Relaxed point defects in PtSn (P63/mmc)

Each is one defect in a periodic cell, named by the atoms that it adds and removes. Nearby atoms may have rearranged, and its site needn't be the most stable one. Unless it was free, the lattice is the bulk crystal's, which may come from another functional.

One Pt vacancy (Pt23Sn24), relaxed in PBEsol:
47
Lattice="8.248 0 -5.4393 -4.124 7.143 -5.4393 4.124 7.143 5.4393" pbc="T T T"
Pt 4.124 7.143 -8.183
Sn 4.142 4.754 -6.781
Sn 2.047 8.322 -6.781
Sn 6.184 8.353 -6.781
Pt 6.215 3.505 -5.437
Pt 2.062 3.571 -5.439
Pt 4.124 7.143 -5.43
Pt -0.072 7.151 -5.437
Pt 6.229 10.772 -5.437
Sn 8.245 2.3 -4.072
Sn 4.121 2.374 -4.067
Sn 6.182 5.929 -4.097
Sn -2.131 5.996 -4.072
Sn 2.044 5.967 -4.097
Sn -0.004 9.53 -4.067
Sn 4.146 9.532 -4.097
Sn 8.256 9.524 -4.067
Sn 6.258 13.133 -4.072
Pt 4.124 0 -2.72
Pt -2.062 3.571 -2.72
Pt 2.064 3.573 -2.723
Pt 6.186 3.574 -2.717
Pt 0.002 7.142 -2.717
Pt 4.124 7.143 -2.72
Pt 8.246 7.144 -2.723
Pt 2.062 10.712 -2.723
Pt 6.184 10.713 -2.717
Sn 1.99 1.153 -1.368
Sn -0.008 4.762 -1.372
Sn 8.252 4.756 -1.372
Sn 10.379 8.29 -1.368
Sn 4.127 11.912 -1.372
Sn 0.003 11.986 -1.368
Sn 4.102 4.754 -1.342
Sn 6.204 8.319 -1.342
Sn 2.066 8.357 -1.342
Pt 2.019 3.514 -0.002
Pt 6.186 3.571 0
Pt 0 7.143 0
Pt 4.124 7.143 -0.009
Pt 8.32 7.135 -0.002
Pt 2.033 10.781 -0.002
Sn 2.064 5.933 1.341
Sn 6.201 5.964 1.341
Sn 4.106 9.532 1.341
Pt 2.062 3.571 2.72
Pt 4.124 7.143 2.743

One Sn vacancy (Pt24Sn23), relaxed in PBEsol:
47
Lattice="8.248 0 -5.4393 -4.124 7.143 -5.4393 4.124 7.143 5.4393" pbc="T T T"
Pt 4.121 7.101 -8.178
Sn 2.096 8.348 -6.875
Sn 6.157 8.355 -6.875
Sn 4.139 4.77 -6.799
Pt 6.148 3.59 -5.42
Pt 0.044 7.147 -5.446
Pt 4.139 7.149 -5.44
Pt 8.222 7.179 -5.446
Pt 2.06 10.699 -5.44
Pt 6.174 10.724 -5.44
Pt 8.25 14.244 -5.42
Sn 4.131 2.358 -4.079
Sn 2.079 5.943 -4.079
Sn -2.045 5.97 -4.079
Sn 6.21 5.958 -4.08
Sn -0.007 9.501 -4.08
Sn 4.124 9.524 -4.085
Sn 8.248 9.544 -4.079
Sn 6.169 13.113 -4.08
Pt -2.05 3.581 -2.719
Pt 2.064 3.556 -2.719
Pt 6.151 3.595 -2.739
Pt 0.018 7.103 -2.713
Pt 4.138 7.137 -2.717
Pt 8.274 7.179 -2.713
Pt 2.05 10.705 -2.717
Pt 6.184 10.73 -2.717
Sn 4.124 4.745 -1.36
Sn 8.244 4.726 -1.435
Sn 2.06 8.332 -1.36
Sn 6.188 8.332 -1.36
Sn -0.015 11.913 -1.36
Sn 4.124 11.908 -1.36
Sn 2.028 1.205 -1.284
Sn 0.004 4.726 -1.284
Sn 10.339 8.355 -1.284
Pt 2.097 3.595 0.019
Pt 4.11 7.137 -0.002
Pt 8.23 7.103 -0.007
Pt 2.064 10.73 -0.002
Pt 6.198 10.705 -0.002
Sn 6.169 5.943 1.36
Sn 2.038 5.958 1.36
Sn 4.124 9.524 1.366
Pt 2.1 3.59 2.7
Pt 4.109 7.149 2.72
Pt 8.204 7.147 2.727
